Relaxed point defects in Ga4Al2O9 (C2/m)

Each is one defect in a periodic cell, named by the atoms that it adds and removes. Nearby atoms may have rearranged, and its site needn't be the most stable one. Unless it was free, the lattice is the bulk crystal's, which may come from another functional.

One O vacancy (Al16Ga32O71), relaxed in r2SCAN:
119
Lattice="-1.3869 8.9538 5.5815 -1.3869 -8.9538 5.5815 7.9262 0 16.7052" pbc="T T T"
O -0.333 -1.492 1.456
O -0.333 1.492 1.456
O 1.296 0 3.116
O -0.979 -4.477 4.152
O -0.979 4.477 4.152
Ga 0.01 -2.958 4.434
Ga -0.023 0 4.444
Ga 0.01 2.958 4.434
O 0.452 -2.929 6.206
O 0.435 0 6.224
O 0.452 2.929 6.206
O -1.714 -1.499 7.027
O -1.714 1.499 7.027
Ga 0.111 -4.475 7.323
Ga 0.111 4.475 7.323
Al 0.121 -1.484 7.354
Al 0.121 1.484 7.354
O 1.935 -1.537 8.004
O 1.935 1.537 8.004
O -0.037 -6.01 8.727
O -0.032 -2.942 8.723
O -0.085 0 8.684
O -0.032 2.942 8.723
O -0.037 6.01 8.727
Al 1.785 -2.986 9.388
Ga 1.775 0 9.409
Al 1.785 2.986 9.388
O -2.416 -1.492 9.719
O 3.677 0 9.736
O -2.416 1.492 9.719
Ga -1.365 -2.966 10.019
Ga -1.392 0 10.033
Ga -1.365 2.966 10.019
O 1.463 -7.404 10.521
O 1.464 -4.466 10.501
O 1.456 -1.537 10.53
O 1.456 1.537 10.53
O 1.464 4.466 10.501
O 1.463 7.404 10.521
O -0.946 -2.935 11.792
O -0.953 0 11.813
O -0.946 2.935 11.792
Ga 1.89 -7.408 12.296
Ga 1.912 -4.38 12.283
Ga 1.96 -1.257 12.314
Ga 1.96 1.257 12.314
Ga 1.912 4.38 12.283
Ga 1.89 7.408 12.296
O 2.922 -5.912 12.593
O 2.918 -2.865 12.598
O 2.918 2.865 12.598
O 2.922 5.912 12.593
Al 4.741 -2.976 12.924
Al -1.257 -1.484 12.938
Ga 4.871 0 12.913
Al -1.257 1.484 12.938
Al 4.741 2.976 12.924
O 0.59 -4.465 13.619
O 0.549 -1.528 13.59
O 0.549 1.528 13.59
O 0.59 4.465 13.619
O 4.57 -4.456 14.257
O 4.622 -1.494 14.278
O 4.622 1.494 14.278
O 4.57 4.456 14.257
Al 0.404 -2.995 14.945
Al 0.404 2.995 14.945
Ga 0.393 0 14.98
O 2.321 0 15.209
O 2.235 -5.97 15.279
O 2.238 -2.993 15.28
O 2.238 2.993 15.28
O 2.235 5.97 15.279
Ga 3.276 -7.441 15.569
Ga 3.251 -4.482 15.597
Ga 3.274 -1.519 15.576
Ga 3.274 1.519 15.576
Ga 3.251 4.482 15.597
Ga 3.276 7.441 15.569
O 6.089 -2.923 16.083
O 6.122 0 16.063
O 6.089 2.923 16.083
O 3.7 -1.556 17.349
O 3.7 1.556 17.349
O 3.69 -7.444 17.357
O 3.696 -4.505 17.379
O 3.696 4.505 17.379
O 3.69 7.444 17.357
Ga 6.578 0 17.848
Ga 6.54 -2.96 17.86
Ga 6.54 2.96 17.86
O 1.472 0 18.151
Al 3.363 -3.014 18.496
Ga 3.364 0 18.458
Al 3.363 3.014 18.496
O 5.189 -6.031 19.147
O 5.188 -2.95 19.144
O 5.188 2.95 19.144
O 5.189 6.031 19.147
O 5.233 0 19.169
O 3.225 -1.538 19.861
O 3.225 1.538 19.861
Al 5.076 -7.47 20.528
Al 5.045 -1.484 20.509
Al 5.045 1.484 20.509
Al 5.076 7.47 20.528
Ga 5.054 -4.48 20.551
Ga 5.054 4.48 20.551
O 6.873 -1.49 20.841
O 6.873 1.49 20.841
O 4.71 0 21.64
O 4.692 -2.928 21.663
O 4.692 2.928 21.663
Ga 5.146 -2.961 23.437
Ga 5.222 0 23.407
Ga 5.146 2.961 23.437
O 6.13 -4.474 23.719
O 6.13 4.474 23.719
O 3.905 0 24.763
